Relaxed structures from a DFT study of SiH3(NiPr2) adsorbed on bare NiAl(110)

They can include metastable forms and reference structures, such as a clean host or a free molecule. Learned potentials proposed many of the starting structures, and made any amorphous part.

A slab (Al32C6H17NNi32Si), relaxed in r2SCAN+rVV10 with the first 32 atoms held:
89
Lattice="11.4299 0 0 -5.7149 8.0822 0 0 0 27" pbc="T T F"
Al 1.429 0 5
Al 4.286 0 5
Al 7.144 0 5
Al 10.001 0 5
Ni 0 2.021 5
Ni 2.857 2.021 5
Ni 5.715 2.021 5
Ni 8.572 2.021 5
Al -1.429 4.041 5
Al 1.429 4.041 5
Al 4.286 4.041 5
Al 7.144 4.041 5
Ni -2.857 6.062 5
Ni 0 6.062 5
Ni 2.857 6.062 5
Ni 5.715 6.062 5
Ni 0 0 7.021
Ni 2.857 0 7.021
Ni 5.715 0 7.021
Ni 8.572 0 7.021
Al -1.429 2.021 7.021
Al 1.429 2.021 7.021
Al 4.286 2.021 7.021
Al 7.144 2.021 7.021
Ni -2.857 4.041 7.021
Ni 0 4.041 7.021
Ni 2.857 4.041 7.021
Ni 5.715 4.041 7.021
Al -4.286 6.062 7.021
Al -1.429 6.062 7.021
Al 1.429 6.062 7.021
Al 4.286 6.062 7.021
Ni 0.004 1.995 9.039
Ni 2.862 2.012 9.007
Ni 5.713 2.013 9.012
Ni 8.564 1.998 9.043
Al -1.431 4.037 9.026
Al 1.43 4.038 9.014
Al 4.288 4.035 9.03
Al 7.142 4.038 9.016
Ni -2.853 6.058 9.01
Ni -0.006 6.059 9.008
Al -1.428 8.078 9.025
Al 9.999 0 9.071
Ni 2.87 6.079 9.057
Ni 5.705 6.083 9.062
Al -4.3 8.077 9.069
Al 1.445 8.077 9.076
Ni 0.02 4.042 10.932
Ni 2.842 4.024 10.934
Ni 5.726 4.022 10.936
Ni 8.554 4.038 10.935
Ni -2.822 8.074 10.937
Ni -0.039 8.072 10.939
Al 1.451 2.032 11.105
Al 4.287 2.021 11.149
Al 7.119 2.032 11.116
Al -1.43 2.114 11.059
Al -4.255 6.025 11.091
Al 1.403 6.038 11.087
Al 4.285 5.953 11.137
Al -1.432 6.039 11.155
Ni 2.895 8.074 11.175
Ni 5.693 8.06 11.161
H 0.338 0.098 12.644
H 8.338 0.016 12.695
Si 10.043 0.018 12.995
H 6.358 6.299 13.608
H 10.047 1.314 13.748
H 1.562 6.253 13.845
H 5.168 4.15 13.884
H 2.521 4.783 14.069
N 4.387 6.725 14.073
C 5.698 6.163 14.473
C 2.163 5.687 14.564
C 5.63 4.663 14.73
H 6.642 4.269 14.849
H 7.98 0.354 14.975
C 3.318 6.528 15.092
H 1.496 5.402 15.381
H -4.99 7.981 15.401
H 5.073 4.418 15.637
C 6.33 6.92 15.639
C 2.809 7.832 15.705
H 3.784 5.963 15.902
H -4.11 6.515 15.859
H 9.342 0.351 16.104
H 5.726 6.833 16.546
H 2.116 7.605 16.519

A slab (Al32C6H17NNi32Si), relaxed in r2SCAN+rVV10 with the first 32 atoms held:
89
Lattice="11.4299 0 0 -5.7149 8.0822 0 0 0 27" pbc="T T F"
Al 1.429 0 5
Al 4.286 0 5
Al 7.144 0 5
Al 10.001 0 5
Ni 0 2.021 5
Ni 2.857 2.021 5
Ni 5.715 2.021 5
Ni 8.572 2.021 5
Al -1.429 4.041 5
Al 1.429 4.041 5
Al 4.286 4.041 5
Al 7.144 4.041 5
Ni -2.857 6.062 5
Ni 0 6.062 5
Ni 2.857 6.062 5
Ni 5.715 6.062 5
Ni 0 0 7.021
Ni 2.857 0 7.021
Ni 5.715 0 7.021
Ni 8.572 0 7.021
Al -1.429 2.021 7.021
Al 1.429 2.021 7.021
Al 4.286 2.021 7.021
Al 7.144 2.021 7.021
Ni -2.857 4.041 7.021
Ni 0 4.041 7.021
Ni 2.857 4.041 7.021
Ni 5.715 4.041 7.021
Al -4.286 6.062 7.021
Al -1.429 6.062 7.021
Al 1.429 6.062 7.021
Al 4.286 6.062 7.021
Al 1.431 0.005 9.026
Al 4.288 0.004 9.016
Al 7.141 0.007 9.03
Al 10 0.004 9.013
Ni -0.005 2.047 9.039
Ni 2.865 2.045 9.043
Ni 5.717 2.029 9.012
Ni 8.568 2.03 9.007
Al 7.144 4.046 9.025
Ni -2.862 6.066 9.01
Ni 5.721 6.066 9.008
Al -1.415 4.047 9.069
Al 1.431 4.042 9.072
Al 4.27 4.047 9.075
Ni 0.01 6.041 9.062
Ni 2.844 6.045 9.057
Ni 2.876 0.005 10.935
Ni 5.704 0.02 10.935
Ni 8.588 0.018 10.934
Ni 11.41 0 10.932
Ni 5.755 4.052 10.939
Ni 8.537 4.051 10.938
Al 1.43 1.929 11.06
Al 4.311 2.01 11.116
Al 7.144 2.021 11.149
Al 9.979 2.01 11.106
Al -1.46 6.1 11.091
Al 4.313 6.086 11.086
Al 1.431 6.171 11.137
Ni 2.821 4.049 11.174
Ni 0.023 4.066 11.163
Al -4.282 6.085 11.155
H -0.338 3.948 12.646
H 3.093 4.024 12.695
Si 1.389 4.029 12.995
H -0.634 5.836 13.606
H 1.384 2.738 13.754
H 4.168 5.856 13.829
H 0.564 7.986 13.859
H 3.222 7.337 14.038
N 1.338 5.411 14.064
C 0.03 5.98 14.466
C 3.573 6.435 14.542
C 0.102 7.482 14.71
H -0.909 7.879 14.826
H 3.447 3.692 14.983
C 2.41 5.611 15.08
H -0.708 4.173 15.418
H 4.242 6.723 15.356
C -0.597 5.236 15.643
H 0.661 7.733 15.614
C 2.908 4.31 15.707
H -1.585 5.644 15.864
H 1.95 6.19 15.883
H 2.085 3.72 16.112
H 3.603 4.538 16.518
H 0.012 5.333 16.546

A slab (Al32C6H17NNi32Si), relaxed in r2SCAN+rVV10 with the first 32 atoms held:
89
Lattice="11.4299 0 0 -5.7149 8.0822 0 0 0 27" pbc="T T F"
Al 1.429 0 5
Al 4.286 0 5
Al 7.144 0 5
Al 10.001 0 5
Ni 0 2.021 5
Ni 2.857 2.021 5
Ni 5.715 2.021 5
Ni 8.572 2.021 5
Al -1.429 4.041 5
Al 1.429 4.041 5
Al 4.286 4.041 5
Al 7.144 4.041 5
Ni -2.857 6.062 5
Ni 0 6.062 5
Ni 2.857 6.062 5
Ni 5.715 6.062 5
Ni 0 0 7.021
Ni 2.857 0 7.021
Ni 5.715 0 7.021
Ni 8.572 0 7.021
Al -1.429 2.021 7.021
Al 1.429 2.021 7.021
Al 4.286 2.021 7.021
Al 7.144 2.021 7.021
Ni -2.857 4.041 7.021
Ni 0 4.041 7.021
Ni 2.857 4.041 7.021
Ni 5.715 4.041 7.021
Al -4.286 6.062 7.021
Al -1.429 6.062 7.021
Al 1.429 6.062 7.021
Al 4.286 6.062 7.021
Al 1.431 0.005 9.035
Al 4.288 0.005 9.036
Ni -0.006 2.027 9.004
Ni 2.861 2.034 9.043
Ni 5.724 2.025 9.005
Ni 8.567 2.013 9.018
Al -1.439 4.041 9.035
Al 7.15 4.041 9.037
Ni -2.855 6.069 9.018
Ni -0.013 6.058 9.006
Ni 2.857 6.051 9.043
Ni 5.725 6.059 9.003
Al 1.425 8.079 9.035
Al 4.286 8.081 9.036
Al 1.444 4.043 9.075
Al 4.274 4.043 9.071
Ni 0.003 0.003 10.948
Ni 2.858 0.01 10.948
Ni 5.712 0.001 10.947
Ni -0.041 4.036 10.936
Ni 5.742 4.047 10.942
Ni 2.856 8.073 10.948
Ni 8.57 4.041 10.955
Al 1.403 2 11.092
Al 4.322 2.002 11.104
Al 9.99 2.011 11.137
Ni 2.871 4.051 11.132
Al -4.278 6.07 11.143
Al 1.391 6.085 11.092
Al 4.322 6.089 11.094
Al 7.142 2.014 11.152
Al -1.431 6.069 11.151
H 2.538 4.245 12.677
H 4.052 2.514 13.793
H 0.026 3.523 13.896
Si 3.476 3.873 13.908
H 4.496 4.932 14.05
H 0.788 5.934 14.361
H 2.442 6.562 14.355
H 1.831 1.987 14.66
H -0.588 2.208 14.902
C 0.035 3.105 14.906
C 1.613 6.252 15.001
N 2.391 3.894 15.227
C 1.456 2.759 15.347
H -0.431 3.829 15.579
H 1.292 7.136 15.558
C 2.043 5.133 15.948
H 4.068 5.841 16.267
H 1.189 4.89 16.587
H 0.837 1.29 16.809
C 1.485 2.167 16.753
C 3.186 5.576 16.855
H 2.499 1.87 17.024
H 2.896 6.455 17.435
H 1.13 2.889 17.492
H 3.464 4.777 17.544

A slab (Al32C6H17NNi32Si), relaxed in r2SCAN+rVV10 with the first 32 atoms held:
89
Lattice="11.4299 0 0 -5.7149 8.0822 0 0 0 27" pbc="T T F"
Al 1.429 0 5
Al 4.286 0 5
Al 7.144 0 5
Al 10.001 0 5
Ni 0 2.021 5
Ni 2.857 2.021 5
Ni 5.715 2.021 5
Ni 8.572 2.021 5
Al -1.429 4.041 5
Al 1.429 4.041 5
Al 4.286 4.041 5
Al 7.144 4.041 5
Ni -2.857 6.062 5
Ni 0 6.062 5
Ni 2.857 6.062 5
Ni 5.715 6.062 5
Ni 0 0 7.021
Ni 2.857 0 7.021
Ni 5.715 0 7.021
Ni 8.572 0 7.021
Al -1.429 2.021 7.021
Al 1.429 2.021 7.021
Al 4.286 2.021 7.021
Al 7.144 2.021 7.021
Ni -2.857 4.041 7.021
Ni 0 4.041 7.021
Ni 2.857 4.041 7.021
Ni 5.715 4.041 7.021
Al -4.286 6.062 7.021
Al -1.429 6.062 7.021
Al 1.429 6.062 7.021
Al 4.286 6.062 7.021
Al 1.429 0.005 9.025
Ni 0.005 2.023 9.008
Ni 2.853 2.025 9.01
Al -1.431 4.043 9.015
Al 1.428 4.045 9.026
Al 4.288 4.045 9.015
Al 7.144 4.047 9.03
Ni -2.86 6.07 9.011
Ni -0.007 6.084 9.034
Ni 2.863 6.087 9.048
Ni 5.719 6.069 9.01
Al 4.302 0.006 9.074
Al 7.141 -0.001 9.07
Al 9.987 0.004 9.069
Ni 5.726 2.003 9.067
Ni 8.561 1.999 9.053
Ni 0.036 0.011 10.937
Ni 2.818 0.007 10.939
Ni -0.024 4.041 10.937
Ni 2.873 4.043 10.93
Ni -2.841 4.062 10.938
Ni 5.705 4.056 10.934
Al -1.402 2.048 11.084
Al 4.255 2.052 11.094
Al 7.149 2.128 11.136
Al 1.422 5.967 11.059
Al 4.312 6.042 11.113
Al -1.449 6.057 11.109
Ni 5.747 0.029 11.171
Ni 8.546 0.001 11.162
Al 1.432 2.043 11.154
Al 7.138 6.06 11.15
H 3.191 7.905 12.637
H 5.476 0.045 12.693
Si 1.463 8.062 12.992
H 9.262 1.723 13.585
H 1.415 6.766 13.742
H 4.471 1.885 13.861
H 8.124 3.903 13.856
N 7.287 1.35 14.07
H 5.465 3.334 14.068
C 8.614 1.882 14.455
C 5.091 2.441 14.572
C 8.585 3.386 14.701
H -1.823 3.756 14.804
H -0.585 7.778 14.997
C 6.231 1.578 15.096
H 9.32 0.054 15.388
H 4.438 2.746 15.393
C 9.239 1.119 15.62
H 8.043 3.651 15.611
C 5.696 0.29 15.72
H 10.241 1.501 15.827
H 6.716 2.137 15.899
H 0.788 7.752 16.112
H 5.017 0.536 16.539
H 8.646 1.227 16.532

A slab (Al32C6H17NNi32Si), relaxed in rev-vdW-DF2 with the first 32 atoms held:
89
Lattice="11.5225 0 0 -5.7612 8.1476 0 0 0 27.2187" pbc="T T F"
Al 1.441 0 5.04
Al 4.321 0 5.04
Al 7.202 0 5.04
Al 10.082 0 5.04
Ni 0 2.037 5.04
Ni 2.88 2.037 5.04
Ni 5.761 2.037 5.04
Ni 8.641 2.037 5.04
Al -1.441 4.074 5.04
Al 1.441 4.074 5.04
Al 4.321 4.074 5.04
Al 7.202 4.074 5.04
Ni -2.88 6.111 5.04
Ni 0 6.111 5.04
Ni 2.88 6.111 5.04
Ni 5.761 6.111 5.04
Ni 0 0 7.078
Ni 2.88 0 7.078
Ni 5.761 0 7.078
Ni 8.641 0 7.078
Al -1.441 2.037 7.078
Al 1.441 2.037 7.078
Al 4.321 2.037 7.078
Al 7.202 2.037 7.078
Ni -2.88 4.074 7.078
Ni 0 4.074 7.078
Ni 2.88 4.074 7.078
Ni 5.761 4.074 7.078
Al -4.321 6.111 7.078
Al -1.441 6.111 7.078
Al 1.441 6.111 7.078
Al 4.321 6.111 7.078
Al 1.441 0.004 9.1
Al 7.198 -0.001 9.148
Al 10.067 0.003 9.145
Ni 0.004 2.038 9.077
Ni 2.877 2.04 9.078
Ni 5.775 2.017 9.142
Ni 8.629 2.012 9.127
Al -1.442 4.076 9.088
Al 1.439 4.075 9.1
Al 4.322 4.077 9.088
Al 7.202 4.082 9.103
Ni -2.882 6.12 9.08
Ni -0.008 6.135 9.102
Ni 2.886 6.138 9.119
Ni 5.763 6.119 9.078
Al 4.338 0.007 9.15
Ni 0.035 0.011 11.029
Ni 2.843 0.006 11.032
Ni -2.863 4.1 11.027
Ni -0.026 4.072 11.029
Ni 2.897 4.073 11.022
Ni 5.75 4.093 11.023
Al 1.433 6.01 11.148
Al -1.414 2.064 11.183
Al 4.289 2.068 11.191
Al 7.206 2.157 11.242
Al -1.46 6.108 11.211
Al 4.346 6.093 11.214
Ni 5.796 0.03 11.262
Ni 8.611 0.004 11.253
Al 1.444 2.058 11.257
Al 7.195 6.111 11.252
H 5.537 0.054 12.809
H 3.203 7.981 12.753
Si 1.475 8.13 13.103
H 9.328 1.753 13.658
H 4.525 1.953 13.94
H 8.209 3.95 13.947
H 1.434 6.837 13.875
N 7.346 1.388 14.161
H 5.537 3.403 14.154
C 8.682 1.912 14.542
C 5.152 2.505 14.659
C 8.668 3.42 14.796
H -1.821 3.783 14.901
H -0.602 7.896 15.1
C 6.286 1.63 15.189
H 9.393 0.063 15.459
H 4.493 2.819 15.485
C 9.318 1.135 15.7
H 8.126 3.689 15.716
C 5.737 0.346 15.823
H 10.332 1.512 15.9
H 6.778 2.192 15.998
H 0.781 7.862 16.225
H 5.056 0.607 16.648
H 8.732 1.24 16.626

A slab (Al32C6H17NNi32Si), relaxed in vdW-DF2 with the first 32 atoms held:
89
Lattice="11.7522 0 0 -5.8761 8.3101 0 0 0 27.7614" pbc="T T F"
Al 1.469 0 5.141
Al 4.407 0 5.141
Al 7.346 0 5.141
Al 10.283 0 5.141
Ni 0 2.078 5.141
Ni 2.938 2.078 5.141
Ni 5.876 2.078 5.141
Ni 8.814 2.078 5.141
Al -1.469 4.155 5.141
Al 1.469 4.155 5.141
Al 4.407 4.155 5.141
Al 7.346 4.155 5.141
Ni -2.938 6.233 5.141
Ni 0 6.233 5.141
Ni 2.938 6.233 5.141
Ni 5.876 6.233 5.141
Ni 0 0 7.219
Ni 2.938 0 7.219
Ni 5.876 0 7.219
Ni 8.814 0 7.219
Al -1.469 2.078 7.219
Al 1.469 2.078 7.219
Al 4.407 2.078 7.219
Al 7.346 2.078 7.219
Ni -2.938 4.155 7.219
Ni 0 4.155 7.219
Ni 2.938 4.155 7.219
Ni 5.876 4.155 7.219
Al -4.407 6.233 7.219
Al -1.469 6.233 7.219
Al 1.469 6.233 7.219
Al 4.407 6.233 7.219
Ni -0.003 2.071 9.244
Ni 2.943 2.073 9.245
Ni -2.931 6.247 9.248
Ni 5.869 6.245 9.246
Al 1.469 0.003 9.297
Ni 5.884 2.057 9.289
Ni 8.806 2.053 9.28
Al 1.469 4.145 9.289
Al -1.47 4.157 9.28
Al 4.407 4.159 9.28
Al 7.345 4.173 9.29
Ni -0.001 6.255 9.261
Ni 2.938 6.256 9.275
Al 4.439 0.004 9.365
Al 7.343 0 9.38
Al 10.251 0.001 9.366
Ni 0.03 0.01 11.272
Ni 2.908 0.004 11.273
Ni -2.92 4.182 11.261
Ni -0.021 4.153 11.264
Ni 2.951 4.155 11.258
Ni 5.864 4.177 11.258
Al -1.439 2.106 11.416
Al 4.374 2.111 11.422
Al 7.346 2.2 11.393
Al 1.465 6.133 11.355
Al -1.486 6.229 11.442
Al 4.431 6.217 11.444
Al 1.475 2.096 11.49
Al 7.338 6.234 11.485
Ni 5.927 0.033 11.571
Ni 8.755 0.021 11.582
H 5.761 0.044 13.184
H 3.121 8.23 13.161
Si 1.498 8.272 13.568
H 9.436 1.735 14.221
H 1.451 6.931 14.218
H 4.662 1.909 14.406
H 8.235 3.903 14.419
N 7.463 1.281 14.725
H 5.654 3.335 14.738
C 8.786 1.896 15.085
C 5.243 2.423 15.176
C 8.697 3.425 15.286
H -2.048 3.836 15.401
H -0.648 7.944 15.566
C 6.361 1.515 15.731
H 4.551 2.703 15.977
H 9.588 0.128 16.089
H 8.126 3.694 16.178
C 5.774 0.21 16.319
C 9.46 1.195 16.288
H 10.446 1.628 16.476
H 6.823 2.047 16.565
H 0.682 7.885 16.735
H 5.069 0.454 17.118
H 8.868 1.304 17.201
